Relaxed point defects in CaLaMgTaO6 (P21)

Each is one defect in a periodic cell, named by the atoms that it adds and removes. Nearby atoms may have rearranged, and its site needn't be the most stable one. Unless it was free, the lattice is the bulk crystal's, which may come from another functional.

Ta in place of one Ca atom (Ca7La8Mg8O48Ta9, charge +2, atomic moments summing to 0.8 μB), loosely relaxed in r2SCAN+rVV10:
80
Lattice="-11.0563 0 0.0076 -5.5159 5.6171 -7.8671 -5.5159 -5.6171 -7.8671" pbc="T T T"
O -18.973 -0.99 -14.286
Ta -20.759 -0.021 -13.867
Ta -15.244 0.01 -13.852
O -16.335 -1.588 -13.363
O -10.783 -1.594 -13.41
O -11.16 1.197 -13.432
O -16.757 1.199 -13.326
O -14.736 0.088 -11.889
O -9.205 0.084 -11.903
O -18.373 -2.689 -11.758
La -17.905 -0.195 -11.765
La -12.386 -0.197 -11.789
La -15.236 2.609 -11.796
La -9.692 2.648 -11.776
O -12.887 -2.691 -11.742
O -16.367 -1.637 -10.174
O -10.846 -1.63 -10.167
O -16.796 1.244 -10.201
O -11.279 1.239 -10.235
O -16.376 3.97 -10.164
Ta -12.356 -2.83 -9.767
Mg -15.184 0.01 -9.789
Mg -9.65 0.002 -9.781
Ta -6.876 -2.805 -9.729
Ta -12.377 2.817 -9.696
Ta -6.912 2.816 -9.731
O -8.455 -3.974 -9.492
O -13.509 -1.257 -9.451
O -7.986 -1.196 -9.476
O -14.016 1.744 -9.526
O -8.488 1.662 -9.531
O -8.045 4.417 -9.429
O -13.84 -4.124 -9.247
O -13.327 4.58 -9.181
Ca -6.973 -5.361 -7.882
O -11.855 -3.242 -7.893
O -6.364 -2.981 -7.895
Ca -15.116 -2.519 -7.908
Ca -9.551 -2.546 -7.895
O -11.851 2.525 -7.89
O -6.422 2.614 -7.89
Ca -15.197 2.972 -7.877
Ca -9.575 3.012 -7.869
Ta -12.679 -5.242 -7.8
O -10.19 -0.195 -7.831
O -15.681 -0.14 -7.846
Ca -12.485 0.241 -7.813
Ca -6.943 0.233 -7.848
O -15.734 5.383 -7.835
O -10.69 5.537 -7.791
O -13.95 -4.114 -6.481
O -8.184 4.479 -6.364
O -8.578 -4.038 -6.324
O -13.614 -1.173 -6.268
O -8.084 -1.147 -6.233
O -14.089 1.641 -6.24
O -8.575 1.609 -6.231
Mg -6.905 -2.799 -5.956
Ta -15.179 -0.001 -5.996
Ta -9.667 -0.013 -5.993
Mg -12.403 2.814 -5.967
Mg -6.924 2.795 -5.951
Mg -12.405 -2.793 -5.926
O -5.694 1.165 -5.562
O -10.832 -1.574 -5.511
O -5.284 -1.574 -5.535
O -11.222 1.159 -5.511
La -6.845 -0.202 -3.966
O -3.68 0.073 -3.993
La -9.755 2.605 -3.958
O -12.89 -2.694 -3.881
La -12.384 -0.189 -3.915
O -9.202 0.076 -3.943
La -4.14 2.566 -3.931
O -7.362 -2.643 -3.839
O -5.682 1.285 -2.481
O -5.311 -1.652 -2.322
O -11.23 1.253 -2.341
Mg -9.68 -0.015 -1.904
Mg -4.182 0.004 -1.921

Ta in place of one La atom (Ca8La7Mg8O48Ta9, charge +2), loosely relaxed in r2SCAN+rVV10:
80
Lattice="-11.0563 0 0.0076 -5.5159 5.6171 -7.8671 -5.5159 -5.6171 -7.8671" pbc="T T T"
O -19.133 -1.149 -14.116
O -13.611 -1.133 -14.061
Ta -20.704 -0.003 -13.873
Ta -15.189 0.011 -13.845
O -16.338 -1.59 -13.379
O -10.804 -1.57 -13.396
O -16.741 1.213 -13.351
O -11.217 1.163 -13.419
O -9.205 0.083 -11.852
O -12.835 -2.739 -11.77
La -17.896 -0.207 -11.802
La -12.369 -0.21 -11.798
O -14.751 0.085 -11.824
La -15.179 2.566 -11.779
La -9.71 2.565 -11.806
O -18.401 -2.574 -11.728
O -10.834 -1.654 -10.184
O -11.251 1.222 -10.19
O -16.781 1.322 -10.248
O -16.345 -1.723 -10.139
Ta -12.388 -2.83 -9.753
Ta -6.941 -2.812 -9.756
Mg -15.172 -0.005 -9.799
Mg -9.66 -0.016 -9.785
Ta -12.388 2.809 -9.722
Ta -6.923 2.866 -9.71
O -8.439 1.672 -9.57
O -14.008 -3.957 -9.539
O -8.51 -3.906 -9.469
O -13.495 -1.217 -9.512
O -13.981 1.672 -9.508
O -13.532 4.407 -9.483
O -7.971 -1.196 -9.419
O -8.017 4.408 -9.28
O -11.893 -3.029 -7.907
O -6.323 -3.047 -7.936
Ca -15.078 -2.568 -7.918
Ca -9.608 -2.601 -7.91
Ca -12.485 0.233 -7.917
Ca -6.937 0.244 -7.88
O -11.88 2.605 -7.871
O -6.339 2.615 -7.899
Ca -9.604 3.121 -7.903
O -15.709 5.44 -7.862
Ca -12.5 -5.392 -7.838
Ca -6.952 -5.365 -7.775
O -10.215 -0.219 -7.783
O -15.72 -0.149 -7.839
Ca -15.064 3.054 -7.846
O -10.206 5.467 -7.81
O -13.628 -1.199 -6.427
O -14.087 1.633 -6.316
O -8.67 1.647 -6.257
O -14.083 -4.003 -6.223
O -8.572 -3.983 -6.234
O -8.133 -1.153 -6.208
Ta -15.095 -0.005 -6.061
Mg -12.449 -2.789 -5.955
Ta -9.646 0.002 -5.973
Mg -6.87 -2.817 -5.942
Mg -12.44 2.784 -5.907
Mg -6.87 2.818 -5.933
O -5.234 -1.504 -5.43
O -5.583 1.15 -5.431
O -10.97 -1.465 -5.3
O -11.446 0.971 -5.306
O -9.214 0.14 -3.983
O -2.952 0.105 -4.018
La -4.153 2.626 -3.957
O -7.299 -2.715 -3.879
O -12.917 -2.362 -3.873
Ta -12.136 -0.348 -3.941
La -6.856 -0.206 -3.902
La -9.67 2.648 -3.928
O -11.529 1.011 -2.601
O -10.999 -1.473 -2.524
O -5.667 1.222 -2.408
O -5.295 -1.621 -2.325
Mg -9.668 0.002 -1.934
Mg -4.07 0.013 -1.865

Ta in place of one La atom (Ca8La7Mg8O48Ta9, charge +1, atomic moments summing to 0.8 μB), loosely relaxed in r2SCAN+rVV10:
80
Lattice="-11.0563 0 0.0076 -5.5159 5.6171 -7.8671 -5.5159 -5.6171 -7.8671" pbc="T T T"
O -19.133 -1.149 -14.117
O -13.607 -1.122 -14.05
Ta -20.702 -0.002 -13.873
Ta -15.193 0.02 -13.844
O -16.335 -1.58 -13.372
O -10.798 -1.575 -13.385
O -11.223 1.16 -13.417
O -16.747 1.214 -13.349
O -9.202 0.094 -11.854
O -12.835 -2.735 -11.763
La -17.892 -0.205 -11.781
La -12.379 -0.208 -11.797
O -14.751 0.104 -11.822
La -15.21 2.594 -11.78
La -9.714 2.573 -11.806
O -18.402 -2.575 -11.739
O -10.829 -1.654 -10.193
O -11.256 1.222 -10.196
O -16.789 1.316 -10.242
O -16.343 -1.702 -10.144
Ta -6.912 -2.846 -9.77
Mg -15.175 0.004 -9.789
Mg -9.648 -0.012 -9.789
Ta -12.384 -2.83 -9.748
Ta -12.397 2.808 -9.72
Ta -6.929 2.885 -9.725
O -14.002 -3.954 -9.526
O -8.504 -3.92 -9.477
O -13.486 -1.21 -9.506
O -13.986 1.674 -9.499
O -8.448 1.666 -9.544
O -13.53 4.411 -9.475
O -7.966 -1.208 -9.439
O -8.049 4.384 -9.233
O -6.327 -3.05 -7.936
O -11.873 -3.023 -7.906
Ca -15.086 -2.552 -7.919
Ca -9.579 -2.574 -7.921
Ca -12.47 0.233 -7.891
Ca -6.953 0.255 -7.895
O -11.876 2.607 -7.874
O -6.338 2.614 -7.897
Ca -15.084 3.043 -7.851
Ca -9.594 3.099 -7.888
O -15.711 5.435 -7.857
Ca -12.505 -5.383 -7.836
Ca -6.952 -5.371 -7.781
O -10.187 -0.201 -7.802
O -15.725 -0.145 -7.828
O -10.216 5.46 -7.806
O -13.643 -1.218 -6.449
O -8.575 -3.98 -6.251
O -14.077 1.627 -6.322
O -14.083 -4.004 -6.239
O -8.127 -1.152 -6.213
O -8.637 1.647 -6.247
Mg -12.447 -2.783 -5.955
Ta -15.09 -0.013 -6.035
Ta -9.665 0.011 -5.971
Mg -6.877 -2.81 -5.948
Mg -12.432 2.784 -5.909
Mg -6.87 2.811 -5.936
O -5.249 -1.522 -5.448
O -5.578 1.152 -5.423
O -10.955 -1.464 -5.344
O -11.37 1.034 -5.336
Ta -12.169 -0.341 -3.957
O -3.06 0.047 -4.036
O -9.196 0.123 -3.975
O -7.314 -2.717 -3.877
O -12.94 -2.407 -3.857
La -6.852 -0.213 -3.918
La -9.682 2.631 -3.928
La -4.141 2.599 -3.949
O -11.465 1.083 -2.59
O -10.983 -1.491 -2.491
O -5.675 1.218 -2.404
O -5.307 -1.624 -2.33
Mg -9.675 0.003 -1.934
Mg -4.072 -0.001 -1.872

Ta in place of one Mg atom (Ca8La8Mg7O48Ta9, charge +3), loosely relaxed in r2SCAN+rVV10:
80
Lattice="-11.0563 0 0.0076 -5.5159 5.6171 -7.8671 -5.5159 -5.6171 -7.8671" pbc="T T T"
O -19.143 -1.127 -14.056
O -13.602 -1.146 -14.088
Ta -20.737 0.003 -13.903
Ta -15.184 -0.007 -13.878
O -16.339 -1.584 -13.414
O -10.811 -1.546 -13.351
O -16.741 1.172 -13.443
O -11.189 1.183 -13.363
La -9.687 2.715 -11.883
La -17.827 -0.212 -11.841
La -12.458 -0.189 -11.849
O -14.797 0.08 -11.844
La -15.207 2.579 -11.811
O -18.397 -2.698 -11.74
O -12.843 -2.681 -11.745
O -9.206 0.101 -11.739
O -16.416 -1.631 -10.195
O -10.803 -1.571 -10.178
O -16.808 1.233 -10.204
O -11.192 1.193 -10.18
Ta -6.854 -2.877 -9.763
Mg -15.185 0 -9.791
Ta -9.643 0.003 -9.776
Ta -12.47 -2.83 -9.729
Ta -17.886 2.846 -9.738
Ta -12.45 2.877 -9.712
O -14.018 -3.933 -9.492
O -8.481 -3.928 -9.509
O -13.483 -1.169 -9.493
O -8.054 -1.143 -9.471
O -8.507 1.605 -9.459
O -13.974 1.666 -9.509
O -8.012 4.39 -9.477
O -13.518 4.447 -9.434
O -11.908 -2.977 -7.905
O -6.398 -2.978 -7.908
Ca -15.143 -2.552 -7.856
O -15.67 -0.176 -7.85
O -10.179 -0.167 -7.886
O -11.889 2.613 -7.901
O -6.394 2.626 -7.896
Ca -15.132 3.026 -7.87
Ca -9.593 3.093 -7.862
O -10.168 5.468 -7.851
Ca -12.474 -5.358 -7.79
Ca -7.001 -5.389 -7.848
Ca -9.603 -2.675 -7.79
Ca -12.551 0.266 -7.816
Ca -6.889 0.25 -7.776
O -15.734 5.441 -7.837
O -8.103 -1.15 -6.253
O -8.577 1.608 -6.265
O -14.101 -4.005 -6.224
O -8.533 -4.025 -6.215
O -13.622 -1.152 -6.199
O -14.093 1.622 -6.249
Ta -15.191 0.01 -6.008
Mg -12.427 -2.812 -5.946
Mg -6.896 -2.811 -5.945
Ta -9.644 -0.003 -5.92
Mg -12.429 2.805 -5.946
Mg -6.9 2.815 -5.941
O -5.322 -1.554 -5.558
O -11.238 1.144 -5.555
O -5.709 1.169 -5.568
O -10.807 -1.586 -5.549
La -12.415 -0.218 -3.968
O -9.218 0.097 -3.982
O -3.719 0.071 -3.99
La -9.698 2.642 -3.961
La -4.177 2.567 -3.969
O -12.867 -2.723 -3.867
O -7.318 -2.731 -3.863
La -6.821 -0.192 -3.939
O -11.276 1.225 -2.354
O -5.735 1.277 -2.372
O -10.852 -1.644 -2.306
O -5.341 -1.643 -2.333
Mg -9.668 0.006 -1.915
Mg -4.145 0.005 -1.931

Ta in place of one Mg atom (Ca8La8Mg7O48Ta9, charge +2, atomic moments summing to 0.8 μB), loosely relaxed in r2SCAN+rVV10:
80
Lattice="-11.0563 0 0.0076 -5.5159 5.6171 -7.8671 -5.5159 -5.6171 -7.8671" pbc="T T T"
O -19.135 -1.134 -14.081
O -13.601 -1.133 -14.095
Ta -20.724 0.003 -13.887
Ta -15.191 -0.001 -13.878
O -16.332 -1.586 -13.409
O -10.81 -1.555 -13.361
O -16.753 1.166 -13.439
O -11.211 1.177 -13.396
La -12.451 -0.188 -11.854
La -9.7 2.667 -11.859
La -17.845 -0.226 -11.824
O -14.793 0.096 -11.846
O -9.205 0.117 -11.805
La -15.214 2.589 -11.806
O -18.393 -2.707 -11.749
O -12.851 -2.678 -11.749
O -16.383 -1.649 -10.192
O -10.803 -1.573 -10.197
O -16.817 1.225 -10.2
O -11.262 1.194 -10.174
O -16.373 3.968 -10.167
Ta -6.868 -2.848 -9.751
Mg -15.184 -0.001 -9.788
Ta -9.639 0.006 -9.785
Ta -12.461 -2.822 -9.735
Ta -6.839 2.837 -9.742
Ta -12.444 2.855 -9.719
O -14.01 -3.929 -9.489
O -8.486 -3.929 -9.511
O -13.474 -1.16 -9.492
O -7.995 -1.157 -9.471
O -8.503 1.614 -9.45
O -14.007 1.686 -9.507
O -8.013 4.389 -9.463
O -13.517 4.444 -9.438
Ca -6.981 -5.371 -7.851
O -11.894 -2.974 -7.91
O -6.392 -2.978 -7.896
Ca -15.15 -2.561 -7.862
O -11.889 2.619 -7.896
O -6.388 2.623 -7.893
Ca -15.125 3.048 -7.873
Ca -9.597 3.092 -7.853
O -10.179 5.461 -7.85
Ca -12.483 -5.358 -7.802
Ca -9.587 -2.627 -7.805
O -15.677 -0.187 -7.846
O -10.168 -0.187 -7.848
Ca -6.895 0.247 -7.768
Ca -12.522 0.27 -7.826
O -15.727 5.441 -7.835
O -14.099 1.624 -6.256
O -8.576 1.615 -6.259
O -14.099 -3.999 -6.246
O -8.552 -4.012 -6.225
O -13.608 -1.142 -6.211
O -8.073 -1.141 -6.214
Ta -15.184 0.002 -6.006
Mg -12.428 -2.81 -5.946
Mg -6.897 -2.81 -5.944
Ta -9.655 -0.002 -5.944
Mg -12.429 2.805 -5.947
Mg -6.902 2.815 -5.941
O -5.711 1.159 -5.568
O -10.811 -1.587 -5.535
O -5.301 -1.567 -5.548
O -11.247 1.153 -5.534
La -12.402 -0.216 -3.951
O -9.223 0.095 -3.969
O -3.707 0.081 -3.99
La -9.71 2.614 -3.952
La -4.177 2.563 -3.972
O -12.876 -2.719 -3.865
O -7.328 -2.733 -3.871
La -6.841 -0.205 -3.944
O -5.737 1.278 -2.381
O -5.342 -1.643 -2.337
O -11.283 1.221 -2.341
Mg -9.668 0.004 -1.913
Mg -4.148 0.005 -1.931

La in place of one Ca atom (Ca19La21Mg20O120Ta20, charge +1), relaxed in r2SCAN+rVV10:
200
Lattice="11.044 -5.6171 7.8633 11.0686 -5.6171 -7.8785 5.5159 11.2341 7.8671" pbc="T T T"
Ta 12.397 -5.619 -5.984
O 10.869 -4.45 -5.552
O 12.886 -5.509 -3.992
La 15.25 -5.821 -3.929
La 6.882 -3.009 -3.946
La 12.406 -3.003 -3.931
O 9.236 -2.71 -3.895
O 10.832 -4.385 -2.366
O 16.369 -4.38 -2.373
O 16.783 -7.26 -2.346
O 5.702 -1.629 -2.32
O 11.253 -1.649 -2.333
Mg 6.942 0 -1.951
Mg 12.441 -5.616 -1.932
Mg 17.975 -5.614 -1.931
Ta 9.682 -2.81 -1.872
Ta 15.212 -2.806 -1.875
Mg 12.441 0 -1.934
Ta 15.2 2.81 -1.881
O 19.15 -9.559 -1.642
O 14.121 -6.799 -1.615
O 8.092 -3.941 -1.636
O 13.628 -3.943 -1.64
O 3.023 -1.199 -1.649
O 8.593 -1.187 -1.614
O 14.117 -1.188 -1.615
O 13.618 1.673 -1.64
Ca 18.033 -8.176 -0.036
O 11.912 -5.802 0.016
O 17.436 -5.803 0.013
Ca 15.133 -5.366 0.013
O 10.199 -2.996 -0.033
O 15.733 -2.996 -0.039
Ca 6.979 -2.566 -0.022
Ca 12.504 -2.56 -0.031
Ca 18.035 -2.556 -0.037
O 0.885 -0.192 0.029
O 6.452 -0.176 0.021
O 11.912 -0.189 0.017
O 17.438 -0.182 0.015
La 4.107 0.189 0.007
Ca 9.613 0.251 0.004
Ca 15.135 0.252 0.009
O 10.198 2.621 -0.034
O 15.718 2.628 -0.038
Ca 12.502 3.061 -0.031
O 19.049 -9.607 1.589
O 14.017 -6.75 1.622
O 19.545 -6.748 1.614
O 7.994 -3.992 1.596
O 13.524 -3.994 1.592
O 19.05 -3.992 1.587
O 8.513 -1.134 1.635
O 14.021 -1.131 1.622
O 19.544 -1.135 1.615
O 2.493 1.588 1.575
O 7.999 1.632 1.605
O 13.522 1.623 1.593
O 19.055 1.618 1.584
O 8.491 4.485 1.622
O 14.019 4.491 1.623
O 2.941 -1.155 1.658
Ta 17.961 -5.614 1.848
Mg 20.722 -8.422 1.908
Ta 12.429 -5.615 1.855
Mg 9.675 -2.814 1.921
Mg 15.199 -2.806 1.911
Mg 20.729 -2.809 1.909
Ta 6.954 0.001 1.905
Ta 12.431 0.002 1.854
Ta 17.96 -0.003 1.854
Mg 4.147 2.826 1.931
Mg 9.677 2.81 1.919
Mg 15.189 2.81 1.915
Ta 12.43 5.623 1.854
O 16.808 -7.191 2.345
O 22.341 -7.201 2.337
O 10.859 -4.456 2.319
O 16.391 -4.451 2.318
O 21.917 -4.459 2.308
O 5.753 -1.567 2.323
O 11.285 -1.58 2.349
O 16.806 -1.574 2.349
O 5.324 1.138 2.28
O 10.86 1.159 2.319
O 16.393 1.169 2.311
O 11.283 4.043 2.346
O 16.794 4.041 2.349
O 5.756 4.04 2.353
La 15.237 -5.829 3.903
La 20.772 -5.829 3.917
O 12.875 -5.508 3.875
O 18.404 -5.515 3.872
O 23.93 -5.524 3.869
La 6.86 -3.026 3.929
La 12.377 -3.021 3.916
La 17.931 -3.02 3.912
La 23.441 -3.022 3.917
La 9.742 -0.214 3.945
La 15.236 -0.184 3.906
La 20.77 -0.211 3.92
O 7.354 0.102 3.885
O 12.873 0.099 3.88
O 18.406 0.103 3.874
La 6.868 2.621 3.94
La 12.386 2.599 3.928
La 17.922 2.593 3.932
La 4.182 5.411 3.934
La 9.714 5.396 3.916
La 15.216 5.406 3.945
O 7.351 5.716 3.88
O 12.867 5.727 3.881
O 9.224 -2.706 3.981
O 14.754 -2.713 3.98
O 20.283 -2.706 3.967
O 3.701 2.903 3.977
O 9.226 2.913 3.979
O 14.748 2.905 3.975
O 20.285 2.913 3.971
O 10.818 -4.384 5.506
O 16.325 -4.408 5.544
O 21.873 -4.387 5.501
O 11.244 -1.651 5.539
O 16.773 -1.647 5.528
O 22.295 -1.646 5.526
O 10.824 1.236 5.514
O 16.348 1.23 5.502
O 21.877 1.235 5.497
O 5.711 3.974 5.54
O 11.24 3.973 5.536
O 16.768 3.97 5.53
O 10.82 6.847 5.528
O 5.292 6.853 5.514
Mg 12.401 -5.621 5.917
Mg 12.43 0.004 5.942
Mg 17.962 0.003 5.934
Mg 23.483 0 5.928
Mg 6.901 5.615 5.941
Mg 12.433 5.614 5.939
Ta 9.664 -2.807 6.001
Ta 15.199 -2.769 5.967
Ta 20.728 -2.805 5.989
Ta 9.671 2.815 6.003
Ta 15.199 2.808 5.996
Ta 20.729 2.81 5.991
Ta 9.667 8.393 5.967
O 19.136 -3.935 6.219
O 8.085 1.679 6.236
O 13.614 1.674 6.237
O 19.14 1.68 6.226
O 8.083 7.284 6.243
O 13.632 -3.958 6.259
O 8.581 -1.183 6.268
O 14.099 -1.183 6.266
O 19.633 -1.185 6.257
O 25.156 -1.185 6.251
O 8.579 4.435 6.268
O 14.108 4.433 6.258
O 10.19 -3.005 7.838
O 15.722 -2.986 7.828
Ca 12.486 -2.556 7.842
Ca 18.037 -2.548 7.836
O 10.192 2.625 7.839
O 15.72 2.624 7.834
O 21.249 2.624 7.829
Ca 12.493 3.06 7.839
Ca 18.021 3.062 7.834
O 10.161 8.33 7.834
Ca 6.943 8.649 7.843
O 11.897 -0.191 7.889
O 17.425 -0.189 7.884
O 22.954 -0.183 7.88
Ca 26.178 0.244 7.865
Ca 9.599 0.255 7.888
Ca 15.124 0.26 7.894
Ca 20.652 0.252 7.877
O 11.894 5.44 7.886
Ca 9.591 5.869 7.9
Ca 15.125 5.867 7.884
O 14.004 -1.14 9.488
O 13.513 1.618 9.459
O 19.038 1.624 9.454
O 14.004 4.484 9.486
Ta 12.419 0.001 9.726
Ta 17.949 0.005 9.722
Ta 12.418 5.616 9.725
Mg 15.184 2.809 9.784
Mg 20.715 2.807 9.776
Mg 9.654 8.41 9.807
O 16.376 1.16 10.184
O 21.904 1.164 10.185
O 11.269 4.041 10.214
O 16.795 4.042 10.213
O 10.844 6.78 10.174
O 12.857 5.722 11.745
La 17.892 2.6 11.788
O 14.735 2.905 11.842
O 20.269 2.895 11.835
La 15.218 5.405 11.791
O 16.743 3.972 13.397

Ca in place of one La atom (Ca21La19Mg20O120Ta20, charge -1), relaxed in r2SCAN+rVV10:
200
Lattice="11.044 -5.6171 7.8633 11.0686 -5.6171 -7.8785 5.5159 11.2341 7.8671" pbc="T T T"
Ta 12.445 -5.611 -6.012
O 10.874 -4.454 -5.552
O 12.888 -5.517 -3.994
La 15.254 -5.815 -3.935
La 6.869 -3.017 -3.938
La 12.428 -3.002 -3.943
O 9.228 -2.709 -3.893
O 10.831 -4.382 -2.364
O 16.358 -4.392 -2.363
O 16.784 -7.268 -2.333
O 5.717 -1.648 -2.334
O 11.251 -1.642 -2.343
Mg 12.469 0.002 -1.957
Mg 12.445 -5.611 -1.934
Mg 17.971 -5.613 -1.933
Ta 9.685 -2.804 -1.877
Ta 15.21 -2.771 -1.899
Mg 6.912 0.002 -1.93
Ta 15.208 2.778 -1.897
O 19.152 -9.553 -1.64
O 14.117 -6.804 -1.61
O 8.095 -3.938 -1.632
O 13.626 -3.942 -1.646
O 3.064 -1.177 -1.595
O 8.587 -1.186 -1.604
O 14.099 -1.198 -1.577
O 13.594 1.701 -1.626
Ca 18.016 -2.554 -0.052
Ca 18.029 -8.173 -0.034
O 11.909 -5.801 0.017
O 17.431 -5.807 0.016
Ca 15.131 -5.339 -0.011
O 10.208 -2.99 -0.037
O 15.723 -2.995 -0.042
Ca 6.97 -2.558 -0.03
Ca 12.52 -2.553 -0.046
O 0.855 -0.184 0.027
O 6.38 -0.191 0.022
O 11.912 -0.182 0.013
O 17.436 -0.176 0.013
Ca 15.133 0.248 -0.007
Ca 4.08 0.257 0.028
Ca 9.61 0.253 0.011
O 10.205 2.624 -0.035
O 15.728 2.614 -0.044
Ca 12.511 3.073 -0.036
O 19.051 -9.608 1.584
O 14.023 -6.737 1.612
O 19.544 -6.75 1.614
O 7.992 -3.991 1.588
O 13.516 -3.988 1.59
O 19.047 -3.993 1.585
O 2.96 -1.133 1.625
O 8.491 -1.133 1.618
O 14.019 -1.126 1.621
O 19.545 -1.13 1.614
O 2.471 1.622 1.6
O 8 1.617 1.588
O 13.519 1.629 1.592
O 19.047 1.627 1.586
O 8.488 4.492 1.628
O 14.017 4.489 1.616
Ta 12.43 0.005 1.85
Mg 20.732 -8.424 1.913
Ta 12.429 -5.615 1.858
Ta 17.957 -5.614 1.852
Mg 9.671 -2.807 1.916
Mg 15.197 -2.807 1.908
Mg 20.73 -2.811 1.913
Ta 6.905 0.003 1.861
Ta 17.958 0.003 1.852
Mg 4.148 2.825 1.932
Mg 9.665 2.815 1.916
Mg 15.198 2.809 1.908
Ta 12.429 5.624 1.856
O 16.806 -7.194 2.347
O 10.857 -4.455 2.317
O 16.387 -4.455 2.317
O 21.924 -4.457 2.318
O 5.756 -1.58 2.35
O 11.28 -1.571 2.348
O 16.808 -1.574 2.343
O 5.331 1.154 2.319
O 10.859 1.164 2.319
O 16.388 1.164 2.322
O 5.78 4.001 2.321
O 11.284 4.042 2.347
O 16.808 4.042 2.341
O 22.341 -7.192 2.35
La 15.234 -5.831 3.922
La 20.777 -5.825 3.91
O 12.876 -5.505 3.877
O 18.406 -5.517 3.873
O 23.982 -5.506 3.86
La 6.862 -3.018 3.93
La 12.387 -3.017 3.925
La 17.913 -3.021 3.923
La 23.46 -3.037 3.921
La 9.711 -0.204 3.932
La 15.235 -0.211 3.928
La 20.773 -0.213 3.921
O 7.35 0.099 3.881
O 12.874 0.104 3.878
O 18.409 0.105 3.873
La 6.846 2.61 3.933
La 12.388 2.598 3.929
La 17.918 2.602 3.921
Ca 4.211 5.346 3.92
La 9.701 5.403 3.917
La 15.242 5.411 3.923
O 7.363 5.704 3.887
O 12.879 5.722 3.877
O 9.224 -2.701 3.98
O 14.75 -2.706 3.973
O 20.272 -2.706 3.97
O 3.71 2.908 3.983
O 9.222 2.903 3.98
O 14.75 2.915 3.974
O 20.281 2.911 3.971
O 10.821 -4.381 5.513
O 16.345 -4.385 5.497
O 21.872 -4.388 5.497
O 11.241 -1.642 5.537
O 16.769 -1.646 5.529
O 22.295 -1.647 5.523
O 10.821 1.235 5.512
O 16.35 1.239 5.499
O 21.877 1.234 5.498
O 11.24 3.97 5.536
O 16.768 3.974 5.529
O 5.245 6.831 5.479
O 10.812 6.851 5.506
O 5.736 3.95 5.571
Mg 12.429 -5.618 5.937
Mg 17.957 0.002 5.936
Mg 23.49 -0.003 5.93
Mg 6.869 5.615 5.925
Mg 12.427 5.619 5.936
Ta 9.672 -2.802 6.003
Ta 15.198 -2.805 5.998
Ta 20.727 -2.807 5.989
Mg 12.43 0.004 5.951
Ta 9.663 2.814 6
Ta 15.2 2.813 5.997
Ta 20.726 2.809 5.992
Ta 9.654 8.427 5.992
O 13.61 -3.935 6.236
O 19.136 -3.937 6.234
O 8.086 1.673 6.243
O 13.612 1.681 6.229
O 19.138 1.677 6.231
O 8.066 7.296 6.236
O 8.581 -1.181 6.274
O 14.112 -1.18 6.258
O 19.635 -1.184 6.258
O 25.167 -1.182 6.258
O 8.576 4.435 6.266
O 14.108 4.436 6.262
O 10.193 -2.992 7.84
O 15.723 -3 7.831
O 10.19 2.628 7.839
O 15.722 2.624 7.835
O 21.241 2.619 7.833
Ca 12.488 3.057 7.838
Ca 18.023 3.057 7.845
O 10.183 8.238 7.833
Ca 6.953 8.682 7.84
Ca 12.499 -2.535 7.853
Ca 18.023 -2.539 7.857
O 11.906 -0.182 7.905
O 17.426 -0.175 7.885
O 22.944 -0.178 7.882
Ca 26.182 0.243 7.865
Ca 9.623 0.252 7.904
Ca 15.122 0.255 7.903
Ca 20.625 0.252 7.899
O 11.892 5.434 7.888
Ca 9.589 5.871 7.883
Ca 15.124 5.873 7.885
O 14.001 -1.159 9.45
O 13.506 1.638 9.436
O 19.021 1.624 9.468
O 14.006 4.489 9.481
Ta 17.902 -0.004 9.747
Ta 12.42 5.616 9.728
Ta 12.466 -0.001 9.762
Mg 15.184 2.792 9.798
Mg 20.7 2.809 9.785
Mg 9.657 8.428 9.787
O 16.351 1.132 10.207
O 21.904 1.167 10.185
O 11.271 4.042 10.221
O 16.803 4.036 10.208
O 10.845 6.779 10.188
O 12.863 5.731 11.746
La 17.868 2.562 11.792
O 20.25 2.913 11.843
O 14.73 2.975 11.842
La 15.226 5.405 11.807
O 16.762 3.96 13.411
